Relaxed point defects in Ag2CdSnSeS3 (Cm)

Each is one defect in a periodic cell, named by the atoms that it adds and removes. Nearby atoms may have rearranged, and its site needn't be the most stable one. Unless it was free, the lattice is the bulk crystal's, which may come from another functional.

Fe in place of one Cd atom (Ag12Cd5FeS18Se6Sn6, atomic moments summing to 3.7 μB), relaxed in r2SCAN+rVV10:
48
Lattice="8.1808 -4.0459 -5.9978 -8.2478 4.0459 -6.0034 8.2143 8.0919 0.0028" pbc="T T T"
S 6.118 6.158 -10.545
S 2.015 1.946 -10.418
Fe 2.05 -0.001 -9.136
Cd 6.105 4.047 -9.091
Sn 6.139 8.111 -9.096
Sn 1.972 3.975 -9.042
Sn 10.19 4.114 -9.039
S 3.948 -0.007 -7.815
Se 0.059 0.005 -7.692
S 4.168 8.111 -7.676
S -0.005 4.032 -7.648
S 8.217 4.062 -7.639
Se 8.017 -0.03 -7.528
Se 3.984 4.031 -7.491
Se -4.226 4.054 -7.538
Se 12.199 4.054 -7.482
Se -0.117 8.109 -7.544
Ag 8.275 -2.192 -5.952
Ag 4.079 -1.783 -6.027
Ag 4.07 1.775 -6.033
Ag 12.312 1.838 -5.976
Ag -0.011 2.096 -6.024
Ag 8.212 2.152 -6.004
Ag -0.009 5.938 -6.002
Ag 8.202 5.999 -6.018
Ag -4.163 6.226 -5.97
Ag 4.083 6.249 -5.997
Ag 4.037 9.978 -5.977
Ag 0.052 10.263 -5.95
S 6.14 -2.097 -4.579
S -2.081 2.083 -4.572
S 6.125 2.115 -4.567
S -2.079 5.984 -4.554
S 6.14 5.987 -4.551
S 2.029 1.946 -4.533
S 10.241 1.855 -4.53
S 10.248 6.147 -4.532
S 2.025 6.233 -4.53
S 2.049 10.189 -4.416
Sn 2.003 -0.001 -3.078
Cd 6.149 0.005 -3.119
Sn -2.16 4.028 -3.114
Sn 6.107 4.045 -3.088
Cd 10.285 4.003 -3.112
Cd 1.989 4.088 -3.109
Cd 6.136 8.087 -3.085
S 0.044 -0.009 -1.66
S 4.129 4.037 -1.681

Fe in place of one Cd atom (Ag12Cd5FeS18Se6Sn6, charge +2, atomic moments summing to 3.7 μB), relaxed in r2SCAN+rVV10:
48
Lattice="8.1808 -4.0459 -5.9978 -8.2478 4.0459 -6.0034 8.2143 8.0919 0.0028" pbc="T T T"
S 6.126 6.149 -10.561
S 2.011 1.92 -10.408
Fe 2.045 0.001 -9.108
Cd 6.113 4.044 -9.081
Sn 6.11 8.119 -9.14
Sn 1.975 3.991 -9.009
Sn 10.198 4.097 -9.007
S 3.952 -0.012 -7.82
Se 0.058 0.009 -7.695
S 4.176 8.107 -7.676
S -0.005 4.021 -7.626
S 8.218 4.069 -7.624
Se -0.11 8.108 -7.554
Se 8.015 -0.022 -7.545
Se -4.227 4.05 -7.537
Se 3.996 4.024 -7.48
Se 12.215 4.063 -7.476
Ag 8.275 -2.182 -5.953
Ag 4.077 -1.785 -6.011
Ag 4.067 1.767 -6.021
Ag 12.319 1.834 -5.976
Ag -0.016 2.1 -5.989
Ag 8.214 2.145 -5.994
Ag -0.028 5.953 -5.996
Ag 8.21 5.998 -5.997
Ag -4.186 6.217 -5.981
Ag 4.086 6.251 -5.985
Ag 4.003 9.983 -5.977
Ag 0.048 10.259 -5.953
S 6.154 -2.07 -4.593
S -2.108 2.057 -4.591
S 6.13 2.11 -4.581
S -2.102 5.992 -4.575
S 6.138 5.993 -4.568
S 2.018 6.257 -4.553
S 10.247 1.831 -4.549
S 2.028 1.943 -4.546
S 10.254 6.144 -4.542
S 2.039 10.218 -4.405
Sn -2.132 4.021 -3.159
Sn 2.008 -0.003 -3.078
Cd 6.152 0.025 -3.1
Sn 6.107 4.044 -3.095
Cd 10.283 3.994 -3.121
Cd 2.002 4.094 -3.125
Cd 6.156 8.071 -3.071
S 4.127 4.041 -1.683
S 0.057 -0.005 -1.649

Fe in place of one Cd atom (Ag12Cd5FeS18Se6Sn6, charge +4, atomic moments summing to 3.7 μB), relaxed in r2SCAN+rVV10:
48
Lattice="8.1808 -4.0459 -5.9978 -8.2478 4.0459 -6.0034 8.2143 8.0919 0.0028" pbc="T T T"
S 6.121 6.141 -10.567
S 2.008 1.925 -10.425
Fe 2.044 0.003 -9.126
Cd 6.115 4.043 -9.077
Sn 6.122 8.114 -9.142
Sn 1.976 3.996 -9.023
Sn 10.206 4.096 -9.023
S 3.935 -0.015 -7.803
Se 0.071 0.007 -7.681
S 4.173 8.114 -7.67
S 0.001 4.038 -7.616
S 8.231 4.048 -7.62
Se 8.014 -0.024 -7.528
Se 3.99 4.044 -7.471
Se 12.216 4.046 -7.458
Se -4.235 4.057 -7.505
Se -0.115 8.098 -7.539
Ag 8.25 -2.178 -5.957
Ag 4.074 -1.797 -6.023
Ag 4.067 1.793 -6.037
Ag 12.303 1.813 -5.973
Ag -0.001 2.115 -6.006
Ag 8.185 2.147 -5.985
Ag -0.029 5.95 -5.982
Ag 8.214 5.965 -6.005
Ag -4.182 6.247 -5.991
Ag 4.105 6.269 -5.985
Ag 4.033 9.965 -5.986
Ag 0.045 10.246 -5.959
S 6.14 -2.067 -4.595
S 2.03 1.942 -4.558
S 10.234 1.852 -4.554
S -2.089 2.055 -4.592
S 6.116 2.097 -4.58
S -2.103 5.992 -4.575
S 6.15 6.003 -4.57
S 2.032 6.241 -4.559
S 10.248 6.151 -4.552
S 2.049 10.215 -4.423
Sn -2.14 4.018 -3.154
Sn 2.006 0 -3.082
Cd 6.145 0.016 -3.085
Sn 6.111 4.045 -3.108
Cd 10.278 4.012 -3.121
Cd 1.99 4.08 -3.125
Cd 6.163 8.077 -3.061
S 4.128 4.043 -1.681
S 0.065 -0.008 -1.627

Fe in place of one Cd atom (Ag12Cd5FeS18Se6Sn6, charge -2, atomic moments summing to 3.7 μB), loosely relaxed in r2SCAN+rVV10:
48
Lattice="8.1808 -4.0459 -5.9978 -8.2478 4.0459 -6.0034 8.2143 8.0919 0.0028" pbc="T T T"
S 2.024 2.047 -10.476
S 6.07 6.181 -10.503
Fe 2.103 0.076 -9.276
Cd 6.117 4.057 -9.134
Sn 1.968 4.021 -9.04
Sn 6.199 8.154 -8.922
S 3.902 -0.019 -7.834
S -0.028 4.031 -7.679
S 8.202 4.027 -7.653
Se 0.364 -0.007 -7.611
S 4.024 8.105 -7.604
Se 8.058 -0.056 -7.5
Se 3.987 3.99 -7.508
Se -4.202 4.071 -7.534
Se 12.222 4.075 -7.494
Se -0.144 8.088 -7.511
Ag 0.007 2.081 -6.051
Ag 8.191 5.997 -6.076
Ag 4.057 -1.765 -6.032
Ag 4.078 1.72 -6.042
Ag 12.312 1.893 -5.975
Ag 8.206 2.137 -6.009
Ag 0.014 5.897 -5.985
Ag 4.089 6.203 -6.009
Ag -4.114 6.256 -5.961
Ag 4.022 9.98 -5.952
Ag 8.235 -2.214 -5.924
Ag -0.034 10.258 -5.926
S 6.095 -2.085 -4.605
S -2.06 2.079 -4.598
S 6.107 2.15 -4.575
S 6.157 5.994 -4.561
S 2.043 1.91 -4.522
S 10.229 1.887 -4.535
S -2.057 5.949 -4.542
S 2.038 6.13 -4.539
S 10.226 6.121 -4.523
S 2.011 10.283 -4.466
Cd 6.134 -0.007 -3.184
Sn 2.015 -0.032 -3.065
Sn -2.159 3.998 -3.065
Cd 1.984 4.039 -3.096
Cd 10.247 4.01 -3.074
Sn 6.085 4.067 -3.065
Cd 6.137 8.099 -3.098
Sn 2.01 8.166 -3.111
S 0.041 -0.018 -1.66
S 4.102 4.054 -1.659

Fe in place of one Cd atom (Ag12Cd5FeS18Se6Sn6, charge -4, atomic moments summing to 3.6 μB), loosely relaxed in r2SCAN+rVV10:
48
Lattice="8.1808 -4.0459 -5.9978 -8.2478 4.0459 -6.0034 8.2143 8.0919 0.0028" pbc="T T T"
S 1.962 1.756 -10.522
S 6.019 6.177 -10.522
Sn 2.001 4.044 -9.295
Fe 2.053 0 -9.208
Cd 6.118 4.049 -9.125
Sn 5.99 -0.005 -8.963
Sn 6.178 8.11 -8.925
S 0.001 4.025 -7.754
S 3.746 0.013 -7.74
S 8.219 4.075 -7.702
Se 0.31 -0.014 -7.585
Se 4.005 3.981 -7.557
Se -4.193 4.07 -7.587
Se 12.22 4.094 -7.586
S 4.068 8.133 -7.544
Se 8.13 -0.068 -7.397
Se -0.057 8.166 -7.344
Ag 4.028 -1.813 -6.066
Ag 0.033 2.142 -6.102
Ag 8.206 2.193 -6.051
Ag 0.047 5.855 -6.065
Ag 8.169 5.966 -6.051
Ag 4.089 1.796 -6.027
Ag 12.243 1.955 -6.035
Ag 4.055 6.149 -6.045
Ag 8.143 -2.284 -5.924
Ag 4.133 10.041 -5.931
Ag -4.114 6.143 -5.849
Ag -0.035 10.377 -5.833
S 6.033 -2.124 -4.574
S -1.981 2.124 -4.584
S 6.117 2.127 -4.578
S 10.217 2.219 -4.56
S 2.048 5.875 -4.552
S 6.133 5.978 -4.571
S 2.03 1.924 -4.523
S -1.993 5.974 -4.548
S 10.218 6.159 -4.521
S 2.084 10.375 -4.516
Sn 2 8.093 -3.286
Cd 6.179 -0.002 -3.203
Cd 6.114 8.102 -3.188
Sn 2.008 -0.006 -3.079
Cd 2.039 3.952 -2.969
Sn 6.125 4.05 -2.976
Cd 10.245 4.13 -2.966
S 8.228 8.058 -1.718
S 4.097 3.988 -1.51

Fe in place of one Cd atom (Ag12Cd5FeS18Se6Sn6, charge -3, atomic moments summing to 3 μB), loosely relaxed in r2SCAN+rVV10:
48
Lattice="8.1808 -4.0459 -5.9978 -8.2478 4.0459 -6.0034 8.2143 8.0919 0.0028" pbc="T T T"
S 1.972 1.881 -10.561
S 6.012 6.182 -10.504
Fe 2.164 0.005 -9.297
Sn 1.994 4.023 -9.168
Cd 6.095 4.088 -9.128
Sn 6.225 8.146 -8.824
S 4.022 0.019 -7.867
S -0.034 4.039 -7.72
S 8.195 4.063 -7.687
Se -4.179 4.094 -7.559
Se 8.031 -0.074 -7.454
Se 0.583 -0.021 -7.513
Se 4.023 3.948 -7.5
Se 12.22 4.088 -7.533
S 3.952 8.095 -7.545
Se -0.2 8.144 -7.448
Ag 3.994 -1.765 -6.085
Ag 0.044 2.108 -6.108
Ag 8.169 2.177 -6.052
Ag 8.153 5.993 -6.057
Ag 4.08 1.738 -6.013
Ag 12.257 1.934 -5.978
Ag 0.069 5.882 -6.045
Ag 4.058 6.136 -6.032
Ag 4.126 10.011 -5.983
Ag 8.1 -2.287 -5.891
Ag -4.112 6.219 -5.886
Ag -0.072 10.336 -5.844
S 5.982 -2.101 -4.603
S -1.996 2.105 -4.589
S 10.172 2.072 -4.575
S -1.997 5.969 -4.553
S 2.06 10.265 -4.551
S 2.044 1.922 -4.495
S 6.106 2.16 -4.547
S 2.033 6.025 -4.52
S 6.127 5.982 -4.545
S 10.211 6.139 -4.506
Cd 6.163 -0.036 -3.21
Sn 2.005 8.141 -3.17
Sn 2.026 -0.026 -3.058
Sn -2.094 4.033 -3.099
Cd 6.13 8.103 -3.114
Cd 1.989 4.003 -3.023
Sn 6.07 4.063 -3.033
Cd 10.197 4.061 -3.012
S 8.249 8.058 -1.682
S 4.105 4.03 -1.596

Fe in place of one Cd atom (Ag12Cd5FeS18Se6Sn6, charge -1, atomic moments summing to 3 μB), loosely relaxed in r2SCAN+rVV10:
48
Lattice="8.1808 -4.0459 -5.9978 -8.2478 4.0459 -6.0034 8.2143 8.0919 0.0028" pbc="T T T"
S 6.104 6.164 -10.526
S 2.024 1.945 -10.429
Fe 2.05 0.007 -9.244
Sn 1.962 4.016 -9.068
Cd 6.102 4.045 -9.078
Sn 6.163 8.116 -9.061
S 3.877 -0.001 -7.837
Se 0.128 -0.003 -7.707
S 4.168 8.119 -7.655
S -0.022 4.03 -7.649
S 8.213 4.057 -7.641
Se 8.02 -0.032 -7.508
Se 3.978 4.016 -7.493
Se -4.223 4.055 -7.53
Se 12.214 4.073 -7.483
Se -0.104 8.1 -7.522
Ag 4.081 -1.753 -6.044
Ag 4.08 1.751 -6.046
Ag 12.313 1.869 -5.989
Ag -0.008 2.072 -6.048
Ag 8.206 2.16 -5.996
Ag 0.004 5.916 -5.99
Ag 8.196 6.013 -6.041
Ag -4.15 6.234 -5.952
Ag 4.101 6.226 -6.009
Ag 8.273 -2.186 -5.936
Ag 4.033 9.974 -5.949
Ag 0.034 10.256 -5.938
S 6.125 -2.103 -4.576
S -2.064 2.089 -4.573
S 6.112 2.116 -4.56
S 2.029 1.929 -4.536
S 10.245 1.931 -4.548
S -2.069 5.975 -4.539
S 6.154 5.985 -4.546
S 2.044 6.152 -4.549
S 10.247 6.159 -4.537
S 2.034 10.21 -4.426
Sn 2.001 -0.003 -3.067
Cd 6.146 -0.001 -3.118
Sn -2.188 4.02 -3.081
Sn 6.107 4.046 -3.069
Cd 10.291 4.036 -3.096
Cd 1.984 4.051 -3.094
Sn 2.015 8.126 -3.071
Cd 6.131 8.092 -3.088
S 0.035 -0.009 -1.657
S 4.12 4.037 -1.662

Fe in place of one Cd atom (Ag12Cd5FeS18Se6Sn6, charge +1, atomic moments summing to 4.5 μB), relaxed in r2SCAN+rVV10:
48
Lattice="8.1808 -4.0459 -5.9978 -8.2478 4.0459 -6.0034 8.2143 8.0919 0.0028" pbc="T T T"
S 6.138 6.153 -10.555
S 2.016 1.921 -10.395
Fe 2.041 0 -9.105
Cd 6.108 4.046 -9.09
Sn 6.114 8.116 -9.136
Sn 1.975 3.993 -9.009
Sn 10.198 4.095 -9.005
S 3.953 -0.007 -7.819
Se 0.056 0.003 -7.687
S 4.175 8.104 -7.683
S -0.009 4.018 -7.637
S 8.214 4.071 -7.633
Se 8.01 -0.022 -7.535
Se -4.229 4.05 -7.537
Se 3.995 4.023 -7.481
Se 12.213 4.064 -7.472
Se -0.111 8.107 -7.549
Ag 8.289 -2.193 -5.961
Ag 4.085 -1.781 -6.017
Ag 4.07 1.774 -6.023
Ag 12.328 1.833 -5.979
Ag -0.018 2.101 -5.999
Ag 8.216 2.156 -6.001
Ag -0.03 5.943 -6.006
Ag 8.206 5.986 -5.998
Ag -4.187 6.219 -5.989
Ag 4.076 6.251 -5.993
Ag 4.005 9.979 -5.989
Ag 0.065 10.267 -5.963
S 6.162 -2.078 -4.586
S -2.111 2.064 -4.582
S 6.131 2.116 -4.571
S -2.103 5.989 -4.565
S 6.133 5.989 -4.557
S 10.25 1.831 -4.54
S 2.029 1.943 -4.537
S 10.257 6.147 -4.537
S 2.012 6.257 -4.54
S 2.045 10.215 -4.391
Sn -2.134 4.023 -3.153
Sn 2.008 -0.002 -3.082
Cd 6.146 0.022 -3.111
Sn 6.107 4.047 -3.091
Cd 10.28 3.996 -3.124
Cd 1.994 4.093 -3.121
Cd 6.149 8.072 -3.079
S 0.054 -0.005 -1.66
S 4.124 4.041 -1.686

Fe in place of one Cd atom (Ag12Cd5FeS18Se6Sn6, charge +3, atomic moments summing to 3 μB), relaxed in r2SCAN+rVV10:
48
Lattice="8.1808 -4.0459 -5.9978 -8.2478 4.0459 -6.0034 8.2143 8.0919 0.0028" pbc="T T T"
S 6.125 6.128 -10.549
S 2.002 1.9 -10.392
Fe 2.037 -0.016 -9.091
Cd 6.108 4.032 -9.057
Sn 6.119 8.104 -9.139
Sn 1.973 3.975 -9
Sn 10.199 4.084 -8.998
S 3.947 -0.027 -7.807
Se 0.051 -0.008 -7.671
S 4.171 8.101 -7.673
S -0.006 4.017 -7.606
S 8.223 4.049 -7.602
Se 8.01 -0.033 -7.529
Se -4.236 4.04 -7.498
Se -0.119 8.09 -7.537
Se 3.986 4.018 -7.447
Se 12.212 4.04 -7.438
Ag 8.264 -2.186 -5.958
Ag 4.077 -1.779 -6.018
Ag 4.059 1.742 -6.031
Ag 12.315 1.792 -5.976
Ag -0.017 2.088 -5.995
Ag 8.203 2.13 -5.985
Ag -0.034 5.938 -5.988
Ag 8.208 5.976 -5.99
Ag -4.201 6.227 -5.982
Ag 4.083 6.267 -5.99
Ag 4.009 9.947 -5.978
Ag 0.045 10.237 -5.955
S 6.15 -2.08 -4.584
S -2.106 2.037 -4.578
S 6.117 2.088 -4.572
S -2.113 5.986 -4.563
S 6.135 5.987 -4.559
S 10.243 1.817 -4.538
S 2.026 1.931 -4.539
S 10.256 6.13 -4.533
S 2.018 6.245 -4.542
S 2.038 10.207 -4.392
Sn -2.135 4.007 -3.161
Sn 2.008 -0.016 -3.077
Cd 6.143 0.008 -3.082
Sn 6.106 4.031 -3.104
Cd 10.272 3.981 -3.12
Cd 1.989 4.079 -3.125
Cd 6.155 8.056 -3.049
S 4.122 4.023 -1.678
S 0.065 -0.022 -1.625
